Relaxed structures from a DFT study of the bcc Mo(110) / Mo-terminated A15 Mo3Al(001) junction

They can include metastable forms and reference structures, such as a clean host or a free molecule. Learned potentials proposed many of the starting structures, and made any amorphous part.

The stack (16 Al and 114 Mo atoms), relaxed in r2SCAN under constraints:
130
Lattice="6.9309 0 0 -0.5421 14.1506 0 0 0 33" pbc="T T F"
Mo 2.208 0.505 6.5
Mo 6.625 1.516 6.5
Mo 4.111 2.527 6.5
Mo 1.597 3.538 6.5
Mo 6.014 4.548 6.5
Mo 3.5 5.559 6.5
Mo 0.986 6.57 6.5
Mo 5.403 7.581 6.5
Mo 2.889 8.591 6.5
Mo 0.375 9.602 6.5
Mo 4.792 10.613 6.5
Mo 2.278 11.624 6.5
Mo -0.237 12.634 6.5
Mo 4.18 13.645 6.5
Mo 0 0 8.725
Mo 4.417 1.011 8.725
Mo 1.903 2.022 8.725
Mo 6.32 3.032 8.725
Mo 3.806 4.043 8.725
Mo 1.292 5.054 8.725
Mo 5.708 6.065 8.725
Mo 3.194 7.075 8.725
Mo 0.68 8.086 8.725
Mo 5.097 9.097 8.725
Mo 2.583 10.108 8.725
Mo 0.069 11.118 8.725
Mo 4.486 12.129 8.725
Mo 1.972 13.14 8.725
Mo 2.222 0.505 10.926
Mo 6.641 1.508 10.941
Mo 4.111 2.527 10.932
Mo 1.581 3.546 10.941
Mo 6 4.548 10.926
Mo 3.494 5.562 10.953
Mo 0.967 6.579 10.956
Mo 5.385 7.587 10.973
Mo 2.878 8.593 10.969
Mo 0.375 9.602 10.986
Mo 4.802 10.611 10.969
Mo 2.296 11.618 10.973
Mo -0.218 12.626 10.957
Mo 4.187 13.643 10.953
Mo 4.447 1.039 13.145
Mo 1.938 2.031 13.11
Mo 6.284 3.023 13.109
Mo 3.775 4.015 13.145
Mo 1.244 5.077 13.151
Mo 5.685 6.074 13.169
Mo 3.119 7.065 13.181
Mo 0.69 8.074 13.232
Mo 5.093 9.111 13.197
Mo 2.587 10.093 13.197
Mo 0.059 11.13 13.232
Mo 4.561 12.14 13.181
Mo 1.995 13.131 13.17
Mo -0.494 14.128 13.151
Mo 2.302 0.573 15.243
Mo 5.92 4.482 15.243
Mo 6.685 1.55 15.266
Mo 1.538 3.504 15.266
Mo 3.39 5.47 15.321
Mo 5.267 7.458 15.295
Mo 2.414 11.746 15.295
Mo 4.29 13.734 15.321
Mo 2.884 8.6 15.442
Mo 0.375 9.602 15.42
Mo 4.797 10.605 15.442
Mo 4.111 2.527 16.055
Mo 0.712 6.332 16.099
Mo 0.037 12.874 16.1
Al 5.857 0.728 17.627
Mo 1.532 1.653 17.626
Mo 6.69 3.402 17.626
Al 2.365 4.328 17.627
Mo 4.97 5.244 17.663
Mo 3.138 6.968 17.679
Al 5.707 7.882 17.749
Mo 4.541 12.238 17.679
Mo 2.71 13.963 17.663
Mo 1.303 8.701 17.795
Mo 6.377 10.506 17.795
Al 1.972 11.326 17.75
Mo 4.111 2.528 18.748
Mo 3.84 9.603 18.714
Mo 0.561 6.074 18.784
Mo 0.188 13.132 18.784
Al 2.433 0.769 20.112
Mo 6.731 1.645 20.074
Mo 1.491 3.411 20.074
Al 5.788 4.287 20.112
Mo 3.159 5.179 20.079
Mo 4.83 6.939 20.132
Mo 2.849 12.267 20.132
Mo 4.52 14.027 20.079
Al 2.203 7.825 20.153
Mo 6.484 8.721 20.152
Mo 1.196 10.485 20.152
Al 5.477 11.381 20.153
Mo 4.111 2.528 21.345
Mo 0.511 6.059 21.35
Mo 3.84 9.603 21.321
Mo 0.237 13.147 21.35
Al 5.911 0.759 22.569
Mo 1.55 1.645 22.569
Mo 6.672 3.411 22.569
Al 2.31 4.297 22.569
Mo 4.88 5.183 22.569
Mo 3.071 6.948 22.569
Al 5.64 7.834 22.569
Mo 1.279 8.72 22.569
Mo 6.401 10.486 22.569
Al 2.039 11.372 22.569
Mo 4.609 12.258 22.569
Mo 2.8 14.024 22.569
Mo 4.111 2.528 23.802
Mo 0.51 6.066 23.802
Mo 3.84 9.603 23.802
Mo 0.239 13.141 23.802
Al 2.446 0.759 25.042
Mo 6.743 1.647 25.042
Mo 1.479 3.409 25.042
Al 5.776 4.297 25.042
Mo 3.142 5.185 25.042
Mo 4.809 6.946 25.042
Al 2.175 7.834 25.042
Mo 6.472 8.723 25.042
Mo 1.208 10.484 25.042
Al 5.505 11.372 25.042
Mo 2.871 12.26 25.042
Mo 4.538 14.022 25.042

The stack (16 Al and 114 Mo atoms), relaxed in r2SCAN under constraints:
130
Lattice="6.9309 0 0 -0.5421 14.1506 0 0 0 33" pbc="T T F"
Mo 2.208 0.505 6.5
Mo 6.625 1.516 6.5
Mo 4.111 2.527 6.5
Mo 1.597 3.538 6.5
Mo 6.014 4.548 6.5
Mo 3.5 5.559 6.5
Mo 0.986 6.57 6.5
Mo 5.403 7.581 6.5
Mo 2.889 8.591 6.5
Mo 0.375 9.602 6.5
Mo 4.792 10.613 6.5
Mo 2.278 11.624 6.5
Mo -0.237 12.634 6.5
Mo 4.18 13.645 6.5
Mo 0 0 8.725
Mo 4.417 1.011 8.725
Mo 1.903 2.022 8.725
Mo 6.32 3.032 8.725
Mo 3.806 4.043 8.725
Mo 1.292 5.054 8.725
Mo 5.708 6.065 8.725
Mo 3.194 7.075 8.725
Mo 0.68 8.086 8.725
Mo 5.097 9.097 8.725
Mo 2.583 10.108 8.725
Mo 0.069 11.118 8.725
Mo 4.486 12.129 8.725
Mo 1.972 13.14 8.725
Mo 6.633 1.513 10.944
Mo 4.107 2.53 10.945
Mo 1.597 3.538 10.924
Mo 6.018 4.545 10.945
Mo 3.492 5.562 10.944
Mo 5.394 7.583 10.949
Mo 4.189 13.643 10.949
Mo 2.225 0.499 10.953
Mo 0.969 6.576 10.953
Mo 2.887 8.589 10.963
Mo 0.373 9.608 10.971
Mo 4.792 10.613 10.983
Mo 2.279 11.618 10.972
Mo -0.234 12.637 10.963
Mo 1.899 2.014 13.133
Mo 6.329 3.008 13.146
Mo 3.796 4.067 13.146
Mo 1.295 5.061 13.133
Mo 0.003 0.024 13.186
Mo 4.475 1.016 13.152
Mo 5.65 6.059 13.152
Mo 3.192 7.051 13.186
Mo 0.658 8.099 13.171
Mo 5.077 9.095 13.196
Mo 2.555 10.105 13.215
Mo 0.097 11.121 13.215
Mo 4.506 12.13 13.196
Mo 1.994 13.127 13.171
Mo 1.597 3.538 15.241
Mo 2.315 0.612 15.272
Mo 4.14 2.561 15.293
Mo 5.984 4.514 15.293
Mo 0.879 6.464 15.272
Mo 5.395 7.567 15.364
Mo 2.826 8.461 15.369
Mo 4.792 10.612 15.372
Mo -0.174 12.765 15.369
Mo 4.188 13.659 15.364
Mo 0.352 9.591 15.474
Mo 2.302 11.635 15.475
Mo 6.75 1.633 16.075
Mo 3.373 5.442 16.075
Mo 2.441 2.605 17.638
Al 5.061 3.538 17.631
Mo 0.75 4.472 17.638
Al 1.53 7.164 17.647
Al 1.118 14.064 17.648
Mo 4.262 0.908 17.667
Mo 5.86 6.169 17.667
Mo 2.284 9.792 17.707
Mo 0.364 11.436 17.707
Mo 4.105 7.981 17.753
Mo 5.474 13.247 17.753
Al 4.789 10.615 17.882
Mo 6.841 1.749 18.757
Mo 3.281 5.328 18.757
Mo -0.323 8.837 18.75
Mo 2.97 12.392 18.752
Al 5.175 0.015 20.145
Mo 2.542 0.892 20.089
Mo 4.225 2.657 20.079
Al 1.595 3.539 20.106
Mo 5.897 4.42 20.079
Mo 0.648 6.185 20.089
Al 4.947 7.062 20.145
Mo 2.305 7.962 20.101
Al 1.324 10.614 20.128
Mo 0.343 13.265 20.101
Mo 3.954 9.718 20.187
Mo 5.626 11.51 20.187
Mo -0.065 1.775 21.347
Mo 3.256 5.302 21.347
Mo -0.336 8.845 21.32
Mo 2.985 12.383 21.32
Al 1.731 0.001 22.57
Mo 4.3 0.887 22.57
Mo 2.491 2.653 22.57
Al 5.061 3.539 22.57
Mo 0.699 4.425 22.57
Mo 5.821 6.19 22.57
Al 1.46 7.076 22.57
Mo 4.029 7.962 22.57
Mo 2.22 9.728 22.57
Al 4.79 10.614 22.57
Mo 0.428 11.5 22.57
Mo 5.55 13.266 22.57
Mo 6.861 1.77 23.803
Mo 3.26 5.307 23.803
Mo 6.59 8.845 23.803
Mo 2.989 12.383 23.803
Al 5.196 0.001 25.043
Mo 2.562 0.889 25.043
Mo 4.229 2.65 25.043
Al 1.595 3.539 25.043
Mo 5.892 4.427 25.043
Mo 0.628 6.188 25.043
Al 4.925 7.076 25.043
Mo 2.291 7.964 25.043
Mo 3.958 9.726 25.043
Al 1.324 10.614 25.043
Mo 5.621 11.502 25.043
Mo 0.357 13.263 25.043

The stack (16 Al and 115 Mo atoms), relaxed in r2SCAN under constraints:
131
Lattice="6.9309 0 0 -0.5421 14.1506 0 0 0 33" pbc="T T F"
Mo 2.208 0.505 6.5
Mo 6.625 1.516 6.5
Mo 4.111 2.527 6.5
Mo 1.597 3.538 6.5
Mo 6.014 4.548 6.5
Mo 3.5 5.559 6.5
Mo 0.986 6.57 6.5
Mo 5.403 7.581 6.5
Mo 2.889 8.591 6.5
Mo 0.375 9.602 6.5
Mo 4.792 10.613 6.5
Mo 2.278 11.624 6.5
Mo -0.237 12.634 6.5
Mo 4.18 13.645 6.5
Mo 0 0 8.725
Mo 4.417 1.011 8.725
Mo 1.903 2.022 8.725
Mo 6.32 3.032 8.725
Mo 3.806 4.043 8.725
Mo 1.292 5.054 8.725
Mo 5.708 6.065 8.725
Mo 3.194 7.075 8.725
Mo 0.68 8.086 8.725
Mo 5.097 9.097 8.725
Mo 2.583 10.108 8.725
Mo 0.069 11.118 8.725
Mo 4.486 12.129 8.725
Mo 1.972 13.14 8.725
Mo 4.129 2.531 10.939
Mo 1.596 3.538 10.947
Mo 6.014 4.548 10.931
Mo 3.501 5.559 10.947
Mo 0.967 6.565 10.939
Mo 2.229 0.494 10.951
Mo 6.658 1.51 10.957
Mo 5.37 7.587 10.957
Mo 2.868 8.602 10.952
Mo 0.361 9.595 10.966
Mo 4.781 10.608 10.961
Mo 2.277 11.624 10.963
Mo -0.225 12.639 10.961
Mo 4.194 13.653 10.966
Mo 1.957 2.052 13.111
Mo 6.331 3.039 13.145
Mo 5.696 6.058 13.145
Mo 3.14 7.044 13.111
Mo 0.069 11.077 13.128
Mo 4.487 12.171 13.126
Mo 4.498 1.063 13.153
Mo 3.815 4.012 13.16
Mo 1.281 5.084 13.16
Mo 0.598 8.033 13.153
Mo 5.016 9.127 13.234
Mo 2.55 10.097 13.23
Mo 2.006 13.151 13.229
Mo -0.461 14.12 13.234
Mo 2.515 0.761 15.286
Mo 6.804 1.674 15.341
Mo 1.64 3.603 15.35
Mo 6.013 4.547 15.282
Mo 5.223 7.42 15.341
Mo 2.581 8.335 15.287
Mo 3.456 5.492 15.35
Mo 0.16 9.34 15.422
Mo 2.284 11.63 15.386
Mo 5.743 11.623 15.377
Mo 4.393 13.903 15.421
Mo 4.285 2.698 16.25
Mo 0.81 6.395 16.251
Mo 4.216 9.858 16.432
Mo 0.339 13.385 16.431
Mo -0.048 3.631 17.729
Al 2.548 4.546 17.722
Mo 5.144 5.461 17.729
Mo 3.497 0.082 17.801
Al 6.059 0.979 17.764
Mo 1.727 1.899 17.756
Mo 3.369 7.193 17.757
Al 5.967 8.113 17.766
Mo 1.598 9.009 17.802
Mo -0.231 10.755 17.828
Mo 4.783 12.487 17.827
Al 2.276 11.62 17.929
Mo 4.317 2.772 18.876
Mo 0.779 6.32 18.876
Mo 4.126 9.834 18.971
Mo 0.427 13.408 18.97
Mo 5.298 0.126 20.23
Al 2.672 1.026 20.242
Mo 0.029 1.9 20.211
Mo 1.713 3.663 20.191
Al 6.013 4.546 20.216
Mo 3.383 5.429 20.191
Mo 5.066 7.192 20.211
Al 2.423 8.065 20.242
Mo -0.202 8.966 20.231
Mo 1.452 10.73 20.283
Al 5.742 11.621 20.261
Mo 3.101 12.513 20.282
Mo 4.347 2.785 21.473
Mo 0.748 6.307 21.473
Mo 4.083 9.842 21.5
Mo 0.471 13.4 21.5
Mo 3.58 0.122 22.692
Al 6.149 1.008 22.692
Mo 1.787 1.894 22.692
Mo -0.021 3.66 22.692
Al 2.548 4.546 22.692
Mo 5.117 5.432 22.692
Mo 3.309 7.198 22.692
Al 5.878 8.084 22.692
Mo 1.516 8.97 22.692
Mo -0.292 10.735 22.692
Al 2.277 11.621 22.692
Mo 4.846 12.507 22.692
Mo 4.349 2.777 23.925
Mo 0.748 6.315 23.925
Mo 4.077 9.853 23.925
Mo 0.476 13.39 23.925
Mo 5.318 0.12 25.165
Al 2.684 1.008 25.165
Mo 0.049 1.897 25.165
Mo 1.717 3.658 25.165
Al 6.013 4.546 25.165
Mo 3.379 5.434 25.165
Mo 5.047 7.196 25.165
Al 2.412 8.084 25.165
Mo -0.222 8.972 25.165
Mo 1.446 10.733 25.165
Al 5.742 11.621 25.165
Mo 3.108 12.509 25.165

The stack (16 Al and 116 Mo atoms), relaxed in r2SCAN under constraints:
132
Lattice="6.9309 0 0 -0.5421 14.1506 0 0 0 33" pbc="T T F"
Mo 2.208 0.505 6.5
Mo 6.625 1.516 6.5
Mo 4.111 2.527 6.5
Mo 1.597 3.538 6.5
Mo 6.014 4.548 6.5
Mo 3.5 5.559 6.5
Mo 0.986 6.57 6.5
Mo 5.403 7.581 6.5
Mo 2.889 8.591 6.5
Mo 0.375 9.602 6.5
Mo 4.792 10.613 6.5
Mo 2.278 11.624 6.5
Mo -0.237 12.634 6.5
Mo 4.18 13.645 6.5
Mo 0 0 8.725
Mo 4.417 1.011 8.725
Mo 1.903 2.022 8.725
Mo 6.32 3.032 8.725
Mo 3.806 4.043 8.725
Mo 1.292 5.054 8.725
Mo 5.708 6.065 8.725
Mo 3.194 7.075 8.725
Mo 0.68 8.086 8.725
Mo 5.097 9.097 8.725
Mo 2.583 10.108 8.725
Mo 0.069 11.118 8.725
Mo 4.486 12.129 8.725
Mo 1.972 13.14 8.725
Mo 4.097 2.519 10.948
Mo 6.028 4.557 10.948
Mo 2.903 8.598 10.938
Mo 0.371 9.607 10.949
Mo 4.791 10.613 10.943
Mo 2.281 11.619 10.949
Mo -0.251 12.628 10.938
Mo 2.202 0.515 10.952
Mo 6.618 1.502 10.951
Mo 1.597 3.538 10.958
Mo 3.508 5.573 10.951
Mo 0.993 6.561 10.952
Mo 5.429 7.577 10.956
Mo 4.155 13.649 10.956
Mo 6.311 2.952 13.078
Mo 3.815 4.123 13.077
Mo 3.275 7.13 13.145
Mo 0.729 8.125 13.101
Mo 1.923 13.101 13.1
Mo 6.308 14.097 13.144
Mo 1.908 2.022 13.237
Mo 1.287 5.053 13.237
Mo 5.115 9.101 13.158
Mo 2.594 10.073 13.175
Mo 0.056 11.153 13.175
Mo 4.468 12.124 13.158
Mo 4.331 1.042 13.254
Mo 5.794 6.033 13.254
Mo 1.829 0.129 15.304
Mo 5.059 3.535 15.337
Mo 1.36 6.942 15.304
Mo 4.79 10.611 15.307
Mo 0.454 9.706 15.417
Mo 2.194 11.516 15.418
Mo 6.092 0.936 15.54
Mo 4.027 6.134 15.539
Mo 5.723 7.869 15.469
Mo 3.854 13.353 15.471
Mo 0.74 2.73 15.577
Mo 2.449 4.339 15.578
Mo 3.099 8.81 16.399
Mo -0.451 12.412 16.399
Mo 3.424 1.788 16.474
Mo 6.696 5.282 16.473
Mo 0.549 7.972 17.848
Mo 5.677 9.72 17.835
Al 1.323 10.611 17.825
Mo 3.901 11.501 17.836
Mo 2.098 13.249 17.849
Mo 0.853 0.878 17.888
Mo 5.964 2.644 17.902
Mo 4.155 4.427 17.902
Mo 2.336 6.192 17.888
Al 4.91 7.078 17.897
Al 4.667 14.143 17.898
Al 1.594 3.535 17.956
Mo 3.411 1.764 19.043
Mo 6.709 5.307 19.042
Mo 3.112 8.851 18.985
Mo -0.465 12.37 18.985
Mo 6.031 0.879 20.326
Mo 0.764 2.643 20.345
Mo 2.425 4.427 20.344
Mo 4.089 6.192 20.326
Al 1.457 7.086 20.333
Mo 5.754 7.966 20.315
Mo 0.493 9.728 20.295
Al 4.789 10.61 20.319
Mo 2.154 11.493 20.295
Mo 3.824 13.255 20.316
Al 1.189 14.136 20.334
Al 5.06 3.535 20.352
Mo 3.394 1.759 21.586
Mo 6.726 5.311 21.586
Mo 3.125 8.847 21.572
Mo 6.453 12.374 21.572
Mo 0.834 0.884 22.784
Mo 5.956 2.649 22.784
Al 1.594 3.535 22.784
Mo 4.164 4.421 22.784
Mo 2.355 6.187 22.784
Al 4.924 7.073 22.784
Mo 0.563 7.959 22.784
Mo 5.685 9.725 22.784
Al 1.323 10.611 22.784
Mo 3.893 11.497 22.784
Mo 2.084 13.262 22.784
Al 4.653 14.148 22.784
Mo 3.395 1.766 24.016
Mo 6.725 5.304 24.016
Mo 3.124 8.842 24.016
Mo 6.454 12.379 24.016
Mo 6.027 0.886 25.256
Mo 0.763 2.647 25.256
Al 5.06 3.535 25.256
Mo 2.426 4.423 25.256
Mo 4.093 6.185 25.256
Al 1.459 7.073 25.256
Mo 5.756 7.961 25.256
Mo 0.492 9.722 25.256
Al 4.789 10.611 25.256
Mo 2.155 11.499 25.256
Mo 3.822 13.26 25.256
Al 1.188 14.148 25.256

The stack (16 Al and 113 Mo atoms), relaxed in r2SCAN under constraints:
129
Lattice="6.9309 0 0 -0.5421 14.1506 0 0 0 33" pbc="T T F"
Mo 2.208 0.505 6.5
Mo 6.625 1.516 6.5
Mo 4.111 2.527 6.5
Mo 1.597 3.538 6.5
Mo 6.014 4.548 6.5
Mo 3.5 5.559 6.5
Mo 0.986 6.57 6.5
Mo 5.403 7.581 6.5
Mo 2.889 8.591 6.5
Mo 0.375 9.602 6.5
Mo 4.792 10.613 6.5
Mo 2.278 11.624 6.5
Mo -0.237 12.634 6.5
Mo 4.18 13.645 6.5
Mo 0 0 8.725
Mo 4.417 1.011 8.725
Mo 1.903 2.022 8.725
Mo 6.32 3.032 8.725
Mo 3.806 4.043 8.725
Mo 1.292 5.054 8.725
Mo 5.708 6.065 8.725
Mo 3.194 7.075 8.725
Mo 0.68 8.086 8.725
Mo 5.097 9.097 8.725
Mo 2.583 10.108 8.725
Mo 0.069 11.118 8.725
Mo 4.486 12.129 8.725
Mo 1.972 13.14 8.725
Mo 2.216 0.5 10.943
Mo 6.623 1.51 10.94
Mo 4.111 2.527 10.917
Mo 1.599 3.543 10.94
Mo 6.007 4.554 10.943
Mo 3.482 5.571 10.953
Mo 0.977 6.587 10.963
Mo 5.399 7.578 10.959
Mo 2.895 8.603 10.973
Mo 0.375 9.602 10.979
Mo 4.785 10.601 10.973
Mo 2.281 11.627 10.959
Mo -0.227 12.617 10.963
Mo 4.198 13.633 10.953
Mo 4.411 0.995 13.118
Mo 1.912 1.994 13.129
Mo 6.311 3.059 13.129
Mo 3.811 4.059 13.118
Mo 1.232 5.059 13.147
Mo -0.482 14.145 13.148
Mo 5.71 6.056 13.185
Mo 3.169 7.1 13.17
Mo 0.657 8.107 13.218
Mo 5.1 9.101 13.221
Mo 2.581 10.103 13.221
Mo 0.092 11.097 13.218
Mo 4.511 12.104 13.17
Mo 1.97 13.148 13.185
Mo 4.111 2.527 15.206
Mo 3.395 5.467 15.24
Mo 4.285 13.737 15.24
Mo 6.668 1.516 15.255
Mo 1.554 3.537 15.255
Mo 0.998 6.654 15.374
Mo 5.345 7.476 15.356
Mo 2.335 11.728 15.356
Mo -0.249 12.55 15.374
Mo 2.874 8.62 15.465
Mo 4.806 10.584 15.465
Mo 2.335 0.627 15.995
Mo 5.888 4.427 15.994
Al 0.375 9.603 16.874
Mo 4.955 1.593 17.58
Al 0.646 2.527 17.57
Mo 3.267 3.461 17.58
Mo 1.428 5.138 17.614
Al 4 6.175 17.609
Al 3.68 13.03 17.609
Mo 6.252 14.067 17.614
Mo 6.587 6.94 17.708
Mo 4.794 8.783 17.659
Mo 2.886 10.422 17.659
Mo 1.093 12.264 17.708
Mo 2.099 7.901 18.592
Mo 5.581 11.304 18.592
Mo 2.435 0.738 18.686
Mo 5.787 4.316 18.686
Mo 6.743 1.641 20.002
Al 4.111 2.527 20.03
Mo 1.48 3.413 20.002
Mo 3.161 5.177 20.012
Mo 4.821 6.962 20.023
Mo 6.488 8.733 19.98
Mo 1.193 10.472 19.98
Mo 2.859 12.242 20.023
Mo 4.519 14.028 20.013
Al 0.537 6.06 20.068
Al 3.84 9.602 20.052
Al 0.212 13.145 20.068
Mo 2.183 7.84 21.222
Mo 5.498 11.365 21.222
Mo 2.451 0.761 21.256
Mo 5.771 4.294 21.256
Mo 5.007 1.641 22.47
Al 0.646 2.527 22.47
Mo 3.215 3.413 22.47
Mo 1.406 5.179 22.47
Al 3.976 6.065 22.47
Mo 6.545 6.951 22.47
Mo 4.736 8.716 22.47
Al 0.375 9.602 22.47
Mo 2.944 10.488 22.47
Mo 1.135 12.254 22.47
Al 3.705 13.14 22.47
Mo 6.274 14.026 22.47
Mo 2.446 0.758 23.703
Mo 5.776 4.296 23.703
Mo 2.175 7.834 23.703
Mo 5.505 11.371 23.703
Mo 6.745 1.639 24.943
Al 4.111 2.527 24.943
Mo 1.477 3.415 24.943
Mo 3.144 5.177 24.943
Al 0.51 6.065 24.943
Mo 4.807 6.953 24.943
Mo 6.474 8.714 24.943
Al 3.84 9.602 24.943
Mo 1.206 10.491 24.943
Mo 2.873 12.252 24.943
Al 0.239 13.14 24.943
Mo 4.536 14.028 24.943

One of the parted halves (70 Mo atoms), relaxed in r2SCAN with the first 28 atoms held:
70
Lattice="6.9309 0 0 -0.5421 14.1506 0 0 0 33" pbc="T T F"
Mo 2.208 0.505 6.5
Mo 6.625 1.516 6.5
Mo 4.111 2.527 6.5
Mo 1.597 3.538 6.5
Mo 6.014 4.548 6.5
Mo 3.5 5.559 6.5
Mo 0.986 6.57 6.5
Mo 5.403 7.581 6.5
Mo 2.889 8.591 6.5
Mo 0.375 9.602 6.5
Mo 4.792 10.613 6.5
Mo 2.278 11.624 6.5
Mo -0.237 12.634 6.5
Mo 4.18 13.645 6.5
Mo 0 0 8.725
Mo 4.417 1.011 8.725
Mo 1.903 2.022 8.725
Mo 6.32 3.032 8.725
Mo 3.806 4.043 8.725
Mo 1.292 5.054 8.725
Mo 5.708 6.065 8.725
Mo 3.194 7.075 8.725
Mo 0.68 8.086 8.725
Mo 5.097 9.097 8.725
Mo 2.583 10.108 8.725
Mo 0.069 11.118 8.725
Mo 4.486 12.129 8.725
Mo 1.972 13.14 8.725
Mo 2.208 0.506 10.953
Mo 6.625 1.516 10.953
Mo 4.111 2.527 10.953
Mo 1.597 3.538 10.953
Mo 6.014 4.548 10.953
Mo 3.5 5.559 10.953
Mo 0.986 6.57 10.953
Mo 5.403 7.58 10.953
Mo 2.889 8.591 10.953
Mo 0.375 9.602 10.953
Mo 4.792 10.612 10.953
Mo 2.278 11.624 10.953
Mo -0.237 12.634 10.953
Mo 4.181 13.645 10.953
Mo 0 0 13.194
Mo 4.417 1.011 13.194
Mo 1.903 2.022 13.194
Mo 6.32 3.032 13.194
Mo 3.806 4.043 13.194
Mo 1.292 5.054 13.194
Mo 5.708 6.065 13.194
Mo 3.194 7.075 13.194
Mo 0.68 8.086 13.194
Mo 5.097 9.097 13.194
Mo 2.583 10.108 13.194
Mo 0.069 11.118 13.194
Mo 4.486 12.129 13.194
Mo 1.972 13.14 13.194
Mo 2.21 0.504 15.309
Mo 6.625 1.517 15.309
Mo 4.111 2.527 15.309
Mo 1.598 3.536 15.308
Mo 6.014 4.55 15.308
Mo 3.5 5.558 15.308
Mo 0.987 6.569 15.308
Mo 5.402 7.582 15.308
Mo 2.889 8.591 15.308
Mo 0.374 9.602 15.309
Mo 4.792 10.614 15.308
Mo 2.278 11.622 15.308
Mo -0.237 12.635 15.309
Mo 4.18 13.646 15.309

One of the parted halves (16 Al and 48 Mo atoms), relaxed in r2SCAN with the first 28 atoms held:
64
Lattice="6.9309 0 0 -0.5421 14.1506 0 0 0 33" pbc="T T F"
Al 1.731 0.001 22.57
Mo 4.3 0.887 22.57
Mo 2.491 2.653 22.57
Al 5.061 3.539 22.57
Mo 0.699 4.425 22.57
Mo 5.821 6.19 22.57
Al 1.46 7.076 22.57
Mo 4.029 7.962 22.57
Mo 2.22 9.728 22.57
Al 4.79 10.614 22.57
Mo 0.428 11.5 22.57
Mo 5.55 13.266 22.57
Mo 6.861 1.77 23.803
Mo 3.26 5.307 23.803
Mo 6.59 8.845 23.803
Mo 2.989 12.383 23.803
Al 5.196 0.001 25.043
Mo 2.562 0.889 25.043
Mo 4.229 2.65 25.043
Al 1.595 3.539 25.043
Mo 5.892 4.427 25.043
Mo 0.628 6.188 25.043
Al 4.925 7.076 25.043
Mo 2.291 7.964 25.043
Mo 3.958 9.726 25.043
Al 1.324 10.614 25.043
Mo 5.621 11.502 25.043
Mo 0.357 13.263 25.043
Mo 0.138 1.974 16.56
Mo 3.058 5.104 16.56
Mo -0.134 9.049 16.56
Mo 2.784 12.176 16.56
Al 1.732 0 17.499
Al 5.062 3.538 17.493
Al 1.461 7.075 17.499
Al 4.791 10.613 17.493
Mo 4.317 0.886 17.728
Mo 2.49 2.649 17.694
Mo 0.703 4.427 17.694
Mo 5.807 6.191 17.728
Mo 4.045 7.961 17.728
Mo 2.219 9.724 17.693
Mo 0.432 11.502 17.693
Mo 5.536 13.266 17.728
Mo 6.857 1.764 18.855
Mo 3.266 5.312 18.856
Mo 6.586 8.84 18.856
Mo 2.995 12.387 18.855
Al 5.197 0.001 20.138
Mo 2.557 0.883 20.075
Mo 4.233 2.658 20.078
Al 1.596 3.538 20.128
Mo 5.89 4.419 20.078
Mo 0.634 6.193 20.076
Al 4.926 7.076 20.138
Mo 2.286 7.959 20.075
Mo 3.962 9.734 20.078
Al 1.325 10.614 20.128
Mo 5.619 11.494 20.078
Mo 0.363 13.269 20.076
Mo 6.856 1.764 21.396
Mo 3.266 5.313 21.396
Mo 6.585 8.84 21.396
Mo 2.995 12.388 21.396
